Relaxed structures from a DFT study of trisilylamine adsorbed on fluorinated monoclinic HfO2(-111), with 18.3 F per nm²

They can include metastable forms and reference structures, such as a clean host or a free molecule. Learned potentials proposed many of the starting structures, and made any amorphous part.

A slab (F48H9Hf36NO48Si3), relaxed in r2SCAN+rVV10 with the first 48 atoms held:
145
Lattice="11.8704 0 0 -4.9449 11.0328 0 0 0 32" pbc="T T F"
F 9.338 1.95 5.002
F 3.736 5.632 5
F -1.868 9.308 5
F 0.893 5.012 5.549
F 6.496 1.331 5.55
F 7.156 8.689 5.55
F 2.478 2.905 5.79
F 8.741 6.584 5.793
F 3.136 10.257 5.793
F -0.059 2.375 5.91
F 6.208 6.051 5.912
F 0.603 9.726 5.913
F 7.902 3.656 6.112
F 2.297 7.333 6.113
F -3.308 11.009 6.113
F 10.588 0.273 6.436
F 4.982 3.952 6.436
F -0.624 7.63 6.437
O 4.238 0.622 6.831
Hf 9.644 2.478 6.787
O -1.368 4.301 6.831
Hf 4.039 6.155 6.787
O 4.898 7.978 6.832
Hf -1.566 9.832 6.787
Hf 6.326 0.195 7.047
Hf 0.721 3.875 7.045
Hf 6.986 7.552 7.046
Hf 3.796 2.488 7.232
Hf -1.809 6.166 7.234
Hf 4.457 9.844 7.234
F 8.348 0.873 7.5
F 2.743 4.551 7.499
F -2.862 8.229 7.502
Hf 0.484 0.349 7.714
Hf 6.749 4.027 7.713
Hf 1.143 7.705 7.713
F 1.806 2.053 7.871
O 5.873 2.157 7.941
F 8.072 5.729 7.873
O 0.267 5.835 7.941
F 2.467 9.407 7.875
O 6.533 9.512 7.942
O -0.677 2.062 8.205
O 5.588 5.74 8.205
O -0.017 9.419 8.206
O 8.494 3.226 8.455
O 2.889 6.904 8.455
O -2.716 10.583 8.455
O 3.813 2.918 9.166
O -1.794 6.589 9.18
O 4.473 10.266 9.175
O 6.604 0.203 9.483
O 0.994 3.881 9.481
O 7.271 7.564 9.503
O 0.216 0.247 9.818
O 6.477 3.932 9.817
O 0.869 7.607 9.818
Hf 5.508 1.971 10.086
Hf -0.103 5.653 10.106
Hf 6.149 9.337 10.112
O 4.204 0.423 10.252
Hf -0.295 2.31 10.289
O -1.393 4.095 10.28
Hf 5.98 5.999 10.306
O 4.866 7.777 10.262
Hf 0.372 9.671 10.295
O 9.627 1.685 10.514
Hf 8.526 3.466 10.51
Hf 2.926 7.147 10.515
O -1.582 9.039 10.541
Hf -2.673 10.83 10.496
O 4.038 5.363 10.55
Hf 8.361 0.128 10.73
Hf 2.744 3.808 10.708
Hf -2.849 7.466 10.733
O 1.759 1.851 10.985
O 8.03 5.524 10.997
O 2.426 9.205 10.98
O 7.238 1.901 11.337
O 1.647 5.58 11.33
O -3.964 9.258 11.367
O 4.423 2.849 11.628
O -1.177 6.52 11.672
O 5.114 10.235 11.661
O -0.282 2.502 12.348
O 0.409 9.961 12.335
O 6.041 6.316 12.355
O 2.612 0.031 12.599
O 8.881 3.68 12.588
O 3.292 7.4 12.614
O 2.367 3.612 12.846
F 6.397 3.765 12.912
O -3.215 7.278 12.904
F 0.826 7.43 12.923
O 3.018 10.986 12.862
Hf 1.474 1.761 13.08
Hf 7.752 5.422 13.091
Hf 2.14 9.127 13.066
F 0.158 0.017 13.158
F 5.485 1.24 13.315
F -0.054 4.86 13.31
F 6.156 8.683 13.445
Hf 4.423 3.291 13.565
Hf -1.112 6.954 13.644
Hf -3.58 9.269 13.604
Hf 7.512 1.948 13.725
Hf 1.965 5.585 13.747
Hf 5.043 10.668 13.667
O -1.538 8.855 13.844
O 4.059 5.178 13.892
O 9.565 1.535 13.964
Hf -1.41 3.316 14.024
Hf -0.738 10.693 14.044
Hf 4.873 7.024 14.058
F -2.296 5.39 14.273
F 3.248 1.802 14.365
F 3.846 9.155 14.381
F 0.359 2.209 14.693
F 6.635 5.858 14.701
F 0.983 9.482 14.682
F 8.223 3.474 14.874
F 2.787 7.019 14.942
F -2.844 10.706 14.896
F 5.734 2.898 15.012
F 0.336 6.475 14.984
F 7.339 0.8 15.227
F 1.896 4.404 15.236
F 7.905 8.364 15.233
F 5.977 10.482 15.329
H -1.829 7.238 15.645
F 4.513 0.129 15.849
F -1.164 3.806 15.839
F 5.172 7.492 15.861
H 8.462 6.221 17.084
Si -2.151 6.993 17.116
H -3.897 10.544 17.392
H -0.988 6.216 17.592
H 0.306 8.926 17.58
H 6.974 8.388 17.943
N -2.269 8.491 17.912
Si -3.783 9.322 18.217
Si -0.798 9.22 18.525
H -1.022 10.677 18.649
H -3.787 9.721 19.648
H -0.453 8.658 19.854

A slab (F48H9Hf36NO48Si3), relaxed in r2SCAN+rVV10 with the first 48 atoms held:
145
Lattice="11.8704 0 0 -4.9449 11.0328 0 0 0 32" pbc="T T F"
F 9.338 1.95 5.002
F 3.736 5.632 5
F -1.868 9.308 5
F 0.893 5.012 5.549
F 6.496 1.331 5.55
F 7.156 8.689 5.55
F 2.478 2.905 5.79
F 8.741 6.584 5.793
F 3.136 10.257 5.793
F -0.059 2.375 5.91
F 6.208 6.051 5.912
F 0.603 9.726 5.913
F 7.902 3.656 6.112
F 2.297 7.333 6.113
F -3.308 11.009 6.113
F 10.588 0.273 6.436
F 4.982 3.952 6.436
F -0.624 7.63 6.437
O 4.238 0.622 6.831
Hf 9.644 2.478 6.787
O -1.368 4.301 6.831
Hf 4.039 6.155 6.787
O 4.898 7.978 6.832
Hf -1.566 9.832 6.787
Hf 6.326 0.195 7.047
Hf 0.721 3.875 7.045
Hf 6.986 7.552 7.046
Hf 3.796 2.488 7.232
Hf -1.809 6.166 7.234
Hf 4.457 9.844 7.234
F 8.348 0.873 7.5
F 2.743 4.551 7.499
F -2.862 8.229 7.502
Hf 0.484 0.349 7.714
Hf 6.749 4.027 7.713
Hf 1.143 7.705 7.713
F 1.806 2.053 7.871
O 5.873 2.157 7.941
F 8.072 5.729 7.873
O 0.267 5.835 7.941
F 2.467 9.407 7.875
O 6.533 9.512 7.942
O -0.677 2.062 8.205
O 5.588 5.74 8.205
O -0.017 9.419 8.206
O 8.494 3.226 8.455
O 2.889 6.904 8.455
O -2.716 10.583 8.455
O 3.812 2.911 9.173
O -1.792 6.595 9.168
O 4.472 10.267 9.18
O 6.611 0.209 9.501
O 0.998 3.881 9.481
O 7.259 7.558 9.482
O 0.209 0.251 9.819
O 6.481 3.925 9.818
O 0.871 7.609 9.816
Hf 5.49 1.981 10.11
Hf -0.097 5.649 10.087
Hf 6.162 9.33 10.106
O 4.206 0.422 10.261
Hf -0.288 2.315 10.295
O -1.401 4.1 10.253
Hf 5.971 5.988 10.289
O 4.872 7.773 10.28
Hf 0.374 9.677 10.305
O 9.629 1.684 10.54
Hf 8.537 3.474 10.498
O 4.022 5.363 10.515
Hf 2.921 7.144 10.509
O -1.568 9.04 10.549
Hf -2.678 10.824 10.515
Hf 8.361 0.113 10.732
Hf 2.755 3.806 10.728
Hf -2.862 7.485 10.71
O 1.766 1.85 10.979
O 8.023 5.529 10.986
O 2.424 9.202 10.995
O 1.633 5.579 11.336
O -3.958 9.257 11.332
O 7.247 1.903 11.366
O -1.181 6.527 11.63
O 4.451 2.878 11.658
O 5.089 10.2 11.671
O -0.251 2.602 12.334
O 5.983 6.185 12.348
O 0.432 9.989 12.355
O 2.634 0.044 12.612
O 8.881 3.713 12.601
O 3.276 7.36 12.589
O -3.238 7.289 12.849
F 0.166 0.072 12.928
O 2.358 3.631 12.861
F 0.795 7.44 12.915
O 3.049 10.956 12.897
Hf 1.482 1.772 13.065
F 6.425 3.696 13.135
Hf 7.74 5.437 13.082
Hf 2.146 9.102 13.088
F -0.12 4.915 13.317
F 6.207 8.541 13.308
F 5.495 1.321 13.436
Hf 7.621 1.911 13.615
Hf -1.181 6.967 13.567
Hf 5.148 10.633 13.641
Hf 4.388 3.311 13.659
Hf 1.908 5.621 13.729
Hf -3.643 9.261 13.746
O 9.666 1.5 13.844
O -1.55 8.853 13.898
Hf -1.399 3.336 14.046
O 3.964 5.208 13.963
Hf 4.853 6.993 14.017
Hf -0.734 10.698 14.057
F 3.963 9.075 14.276
F 3.191 1.802 14.381
F -2.358 5.48 14.369
F 0.326 2.127 14.679
F 6.62 5.881 14.693
F 1.027 9.528 14.7
F 8.353 3.347 14.901
F 2.633 7.14 14.881
F -2.826 10.702 14.937
F 0.135 6.572 15.012
F 6.594 10.15 14.986
F 7.252 0.971 15.224
F 1.738 4.473 15.23
F 8.15 8.085 15.239
F 5.356 3.115 15.303
H 4.466 10.911 15.671
F -1.092 3.8 15.848
F 5.119 7.504 15.828
F 4.505 0.13 15.861
H -0.108 1.105 17.201
H 2.899 9.988 17.203
Si 4.123 10.808 17.15
H 8.871 1.192 17.516
H -3.821 10.084 17.651
N 5.42 10.076 17.981
Si 6.932 10.952 18.086
H 6.441 7.647 18.287
H 4.01 7.898 18.424
Si 5.322 8.502 18.74
H 0.252 0.363 19.48
H 5.442 8.677 20.21

A slab (F48H9Hf36NO48Si3), relaxed in r2SCAN+rVV10 with the first 48 atoms held:
145
Lattice="11.8704 0 0 -4.9449 11.0328 0 0 0 32" pbc="T T F"
F 9.338 1.95 5.002
F 3.736 5.632 5
F -1.868 9.308 5
F 0.893 5.012 5.549
F 6.496 1.331 5.55
F 7.156 8.689 5.55
F 2.478 2.905 5.79
F 8.741 6.584 5.793
F 3.136 10.257 5.793
F -0.059 2.375 5.91
F 6.208 6.051 5.912
F 0.603 9.726 5.913
F 7.902 3.656 6.112
F 2.297 7.333 6.113
F -3.308 11.009 6.113
F 10.588 0.273 6.436
F 4.982 3.952 6.436
F -0.624 7.63 6.437
O 4.238 0.622 6.831
Hf 9.644 2.478 6.787
O -1.368 4.301 6.831
Hf 4.039 6.155 6.787
O 4.898 7.978 6.832
Hf -1.566 9.832 6.787
Hf 6.326 0.195 7.047
Hf 0.721 3.875 7.045
Hf 6.986 7.552 7.046
Hf 3.796 2.488 7.232
Hf -1.809 6.166 7.234
Hf 4.457 9.844 7.234
F 8.348 0.873 7.5
F 2.743 4.551 7.499
F -2.862 8.229 7.502
Hf 0.484 0.349 7.714
Hf 6.749 4.027 7.713
Hf 1.143 7.705 7.713
F 1.806 2.053 7.871
O 5.873 2.157 7.941
F 8.072 5.729 7.873
O 0.267 5.835 7.941
F 2.467 9.407 7.875
O 6.533 9.512 7.942
O -0.677 2.062 8.205
O 5.588 5.74 8.205
O -0.017 9.419 8.206
O 8.494 3.226 8.455
O 2.889 6.904 8.455
O -2.716 10.583 8.455
O 3.811 2.911 9.179
O -1.793 6.588 9.175
O 4.474 10.274 9.168
O 6.599 0.204 9.482
O 1.006 3.887 9.501
O 7.264 7.557 9.483
O 0.212 0.253 9.818
O 6.474 3.929 9.819
O 0.876 7.603 9.818
Hf 5.502 1.975 10.105
Hf -0.116 5.659 10.11
Hf 6.168 9.326 10.087
O 4.212 0.418 10.279
Hf -0.286 2.322 10.306
O -1.399 4.099 10.262
Hf 5.977 5.992 10.296
O 4.865 7.777 10.252
Hf 0.365 9.666 10.29
Hf 8.531 3.469 10.515
O 4.024 5.361 10.541
Hf 2.932 7.152 10.496
O -1.583 9.04 10.515
Hf -2.684 10.822 10.51
O 9.642 1.685 10.551
Hf 8.349 0.131 10.71
Hf 2.756 3.788 10.731
Hf -2.849 7.482 10.73
O 1.764 1.848 10.996
O 8.031 5.526 10.981
O 2.419 9.207 10.985
O 7.251 1.903 11.331
O -3.973 9.255 11.338
O 1.641 5.58 11.364
O 5.083 10.204 11.629
O 4.429 2.842 11.673
O -1.152 6.557 11.658
O 6.015 6.281 12.336
O 0.381 9.865 12.348
O -0.226 2.637 12.355
O 2.616 0.006 12.587
O 8.896 3.72 12.615
O 3.275 7.388 12.599
O 3.028 10.97 12.849
F 0.132 0.087 12.913
O 2.39 3.6 12.9
F 6.429 3.75 12.927
O -3.247 7.305 12.862
Hf 1.488 1.744 13.091
Hf 7.745 5.449 13.068
F 0.818 7.376 13.143
Hf 2.135 9.117 13.08
F 5.55 1.19 13.323
F 6.144 8.595 13.316
F -0.111 5.004 13.439
Hf 4.486 3.277 13.645
Hf 2.022 5.594 13.602
Hf 5.083 10.647 13.566
Hf 7.571 1.912 13.744
Hf -1.22 6.989 13.663
Hf -3.698 9.3 13.721
O 4.064 5.178 13.846
O 9.662 1.501 13.896
Hf 4.867 7.016 14.048
O -1.644 8.889 13.955
Hf -0.751 10.671 14.025
Hf -1.391 3.345 14.058
F 3.306 1.713 14.279
F -2.414 5.476 14.382
F 3.908 9.159 14.366
F 0.368 2.179 14.7
F 6.588 5.802 14.684
F 1.021 9.562 14.692
F 8.388 3.346 14.942
F 2.753 7.031 14.896
F -2.987 10.823 14.871
F 5.932 2.817 14.995
F 6.393 10.255 15.014
F 7.49 0.739 15.239
F 1.639 4.678 15.219
F 8.001 8.154 15.225
F -0.268 6.808 15.316
H 3.715 3.517 15.665
F 4.432 0.101 15.846
F 5.175 7.486 15.849
F -1.095 3.8 15.866
H 1.581 1.356 17.188
Si 3.981 3.599 17.167
H 4.823 4.807 17.291
H 4.683 2.341 17.482
H 0.347 5.264 17.704
H 2.555 6.302 17.655
N 2.497 3.713 17.99
Si 1.709 5.253 18.273
Si 1.638 2.24 18.379
H 0.272 2.62 18.805
H 2.322 1.511 19.474
H 1.623 5.487 19.737

A slab (F48H9Hf36NO48Si3), relaxed in r2SCAN+rVV10 with the first 48 atoms held:
145
Lattice="11.8704 0 0 -4.9449 11.0328 0 0 0 32" pbc="T T F"
F 9.338 1.95 5.002
F 3.736 5.632 5
F -1.868 9.308 5
F 0.893 5.012 5.549
F 6.496 1.331 5.55
F 7.156 8.689 5.55
F 2.478 2.905 5.79
F 8.741 6.584 5.793
F 3.136 10.257 5.793
F -0.059 2.375 5.91
F 6.208 6.051 5.912
F 0.603 9.726 5.913
F 7.902 3.656 6.112
F 2.297 7.333 6.113
F -3.308 11.009 6.113
F 10.588 0.273 6.436
F 4.982 3.952 6.436
F -0.624 7.63 6.437
O 4.238 0.622 6.831
Hf 9.644 2.478 6.787
O -1.368 4.301 6.831
Hf 4.039 6.155 6.787
O 4.898 7.978 6.832
Hf -1.566 9.832 6.787
Hf 6.326 0.195 7.047
Hf 0.721 3.875 7.045
Hf 6.986 7.552 7.046
Hf 3.796 2.488 7.232
Hf -1.809 6.166 7.234
Hf 4.457 9.844 7.234
F 8.348 0.873 7.5
F 2.743 4.551 7.499
F -2.862 8.229 7.502
Hf 0.484 0.349 7.714
Hf 6.749 4.027 7.713
Hf 1.143 7.705 7.713
F 1.806 2.053 7.871
O 5.873 2.157 7.941
F 8.072 5.729 7.873
O 0.267 5.835 7.941
F 2.467 9.407 7.875
O 6.533 9.512 7.942
O -0.677 2.062 8.205
O 5.588 5.74 8.205
O -0.017 9.419 8.206
O 8.494 3.226 8.455
O 2.889 6.904 8.455
O -2.716 10.583 8.455
O 3.812 2.91 9.173
O -1.792 6.596 9.167
O 4.472 10.267 9.181
O 6.61 0.209 9.501
O 0.999 3.881 9.482
O 7.259 7.559 9.481
O 0.209 0.251 9.819
O 6.481 3.925 9.818
O 0.872 7.609 9.816
Hf 5.49 1.981 10.11
Hf -0.097 5.649 10.086
Hf 6.162 9.331 10.106
O -1.401 4.1 10.249
O 4.206 0.421 10.264
Hf -0.289 2.315 10.293
Hf 5.971 5.988 10.289
O 4.873 7.774 10.278
Hf 0.375 9.676 10.307
O 9.629 1.683 10.54
Hf 8.537 3.473 10.497
O 4.022 5.364 10.515
Hf 2.921 7.146 10.51
Hf -2.679 10.824 10.514
O -1.569 9.04 10.55
Hf 8.359 0.112 10.734
Hf 2.756 3.806 10.728
Hf -2.862 7.485 10.708
O 1.765 1.849 10.979
O 8.024 5.529 10.983
O 2.424 9.203 10.998
O 1.633 5.58 11.337
O -3.959 9.258 11.332
O 7.246 1.901 11.365
O -1.183 6.527 11.628
O 4.451 2.879 11.657
O 5.088 10.198 11.675
O -0.253 2.603 12.333
O 5.986 6.186 12.347
O 0.434 9.988 12.358
O 2.631 0.043 12.613
O 8.886 3.714 12.595
O 3.282 7.368 12.587
O -3.238 7.291 12.847
F 0.163 0.073 12.922
O 2.355 3.629 12.859
F 0.792 7.441 12.912
O 3.049 10.954 12.903
Hf 1.481 1.77 13.064
F 6.425 3.697 13.133
Hf 7.742 5.437 13.079
Hf 2.147 9.099 13.096
F -0.121 4.916 13.31
F 6.207 8.545 13.32
F 5.492 1.323 13.435
Hf 7.617 1.91 13.619
Hf -1.182 6.969 13.564
Hf 5.145 10.633 13.643
Hf 4.386 3.314 13.658
Hf 1.904 5.622 13.725
Hf -3.641 9.267 13.741
O 9.663 1.499 13.852
O -1.55 8.855 13.898
Hf -1.4 3.335 14.034
O 3.957 5.212 13.957
Hf 4.855 6.992 14.02
Hf -0.733 10.7 14.06
F 3.966 9.078 14.297
F 3.189 1.804 14.38
F -2.357 5.484 14.366
F 0.314 2.117 14.674
F 6.627 5.881 14.69
F 1.026 9.533 14.705
F 8.355 3.36 14.891
F 2.61 7.153 14.867
F -2.824 10.705 14.938
F 0.128 6.57 15.011
F 6.598 10.17 14.988
F 7.246 0.989 15.23
F 1.733 4.471 15.225
F 8.146 8.094 15.236
F 5.353 3.123 15.302
H 4.425 10.918 15.712
F -1.08 3.815 15.836
F 5.088 7.44 15.844
F 4.501 0.134 15.864
H 1.081 2.001 17.212
Si 4.612 10.822 17.223
H 5.236 9.506 17.447
H 8.624 2.952 17.557
H -4.156 10.649 17.59
H 3.226 10.918 17.728
N 10.508 1.092 17.783
Si 0.37 0.974 18.006
Si 9.702 2.497 18.462
H -1.145 3.547 18.661
H 0.688 1.185 19.44
H 9.105 2.144 19.775

A slab (F48H9Hf36NO48Si3), relaxed in r2SCAN+rVV10 with the first 48 atoms held:
145
Lattice="11.8704 0 0 -4.9449 11.0328 0 0 0 32" pbc="T T F"
F 9.338 1.95 5.002
F 3.736 5.632 5
F -1.868 9.308 5
F 0.893 5.012 5.549
F 6.496 1.331 5.55
F 7.156 8.689 5.55
F 2.478 2.905 5.79
F 8.741 6.584 5.793
F 3.136 10.257 5.793
F -0.059 2.375 5.91
F 6.208 6.051 5.912
F 0.603 9.726 5.913
F 7.902 3.656 6.112
F 2.297 7.333 6.113
F -3.308 11.009 6.113
F 10.588 0.273 6.436
F 4.982 3.952 6.436
F -0.624 7.63 6.437
O 4.238 0.622 6.831
Hf 9.644 2.478 6.787
O -1.368 4.301 6.831
Hf 4.039 6.155 6.787
O 4.898 7.978 6.832
Hf -1.566 9.832 6.787
Hf 6.326 0.195 7.047
Hf 0.721 3.875 7.045
Hf 6.986 7.552 7.046
Hf 3.796 2.488 7.232
Hf -1.809 6.166 7.234
Hf 4.457 9.844 7.234
F 8.348 0.873 7.5
F 2.743 4.551 7.499
F -2.862 8.229 7.502
Hf 0.484 0.349 7.714
Hf 6.749 4.027 7.713
Hf 1.143 7.705 7.713
F 1.806 2.053 7.871
O 5.873 2.157 7.941
F 8.072 5.729 7.873
O 0.267 5.835 7.941
F 2.467 9.407 7.875
O 6.533 9.512 7.942
O -0.677 2.062 8.205
O 5.588 5.74 8.205
O -0.017 9.419 8.206
O 8.494 3.226 8.455
O 2.889 6.904 8.455
O -2.716 10.583 8.455
O 3.806 2.9 9.166
O -1.805 6.602 9.175
O 4.485 10.249 9.183
O 6.595 0.184 9.512
O 0.983 3.887 9.467
O 7.257 7.543 9.521
O 0.204 0.238 9.825
O 6.474 3.91 9.813
O 0.881 7.622 9.823
Hf 5.497 1.937 10.064
Hf -0.129 5.669 10.098
Hf 6.151 9.319 10.105
O 4.199 0.409 10.261
Hf -0.313 2.314 10.292
O -1.401 4.103 10.254
Hf 5.969 5.962 10.305
O 4.868 7.742 10.291
Hf 0.39 9.67 10.335
O 9.626 1.689 10.373
Hf 8.546 3.456 10.466
O 4.006 5.346 10.531
Hf 2.923 7.164 10.514
Hf -2.686 10.818 10.513
O -1.572 9.034 10.571
Hf 2.719 3.792 10.675
Hf 8.41 0.127 10.808
Hf -2.866 7.472 10.76
O 1.722 1.868 10.984
O 8.038 5.481 11.019
O 2.414 9.185 11.128
O 7.19 1.878 11.349
O 1.613 5.578 11.333
O -3.955 9.262 11.368
O 4.42 2.833 11.633
O -1.211 6.5 11.653
O 5.021 10.094 11.664
O -0.307 2.582 12.387
O 5.995 6.115 12.361
O 0.41 9.985 12.411
O 2.695 0.154 12.568
O 8.928 3.567 12.57
O 3.271 7.248 12.637
O 2.376 3.626 12.829
F 0.123 0.105 12.874
O 8.571 7.244 12.907
F 0.697 7.385 12.978
Hf 1.445 1.756 13.088
F 6.36 3.682 13.101
Hf 7.747 5.327 13.109
F 6.204 8.484 13.279
Hf 2.092 8.993 13.263
Hf 7.781 1.864 13.383
O 2.844 10.837 13.41
Hf 4.366 3.278 13.538
F -0.083 4.994 13.474
Hf 4.968 10.752 13.547
F 5.537 1.395 13.595
Hf 1.981 5.627 13.592
Hf -1.273 7.006 13.634
Hf -3.781 9.283 13.771
O -1.71 8.919 13.88
O 4.008 5.162 13.988
Hf 4.917 6.976 14.002
Hf -0.777 10.687 13.982
Hf -1.393 3.311 14.135
F -2.36 5.401 14.327
F 4.06 9 14.334
O 9.614 1.528 14.389
F 3.173 1.9 14.417
F 0.395 2.284 14.741
F 6.667 5.91 14.715
F 8.091 3.546 14.754
F 2.312 7.29 14.796
F 0.812 9.461 14.782
F -2.985 10.861 14.83
F 6.434 10.23 14.932
F 1.734 4.681 15.228
F -0.351 6.835 15.302
F 8.02 8.173 15.308
F 5.265 3.117 15.606
F 4.477 0.291 15.788
F 7.079 1.411 15.77
F 4.862 7.132 15.89
F -1.246 3.791 15.962
Si 6.334 2.485 16.718
H 7.176 3.623 17.048
H 9.484 2.002 17.538
H 1.389 10.294 17.506
H 9.184 1.43 17.909
N 5.603 1.764 18.025
H -0.935 10.638 18.249
Si 5.415 0.037 18.359
H 4.966 4.198 18.731
Si 5.06 2.837 19.313
H 3.733 2.372 19.771
H 0.88 10.942 19.783
H 6.016 2.83 20.442
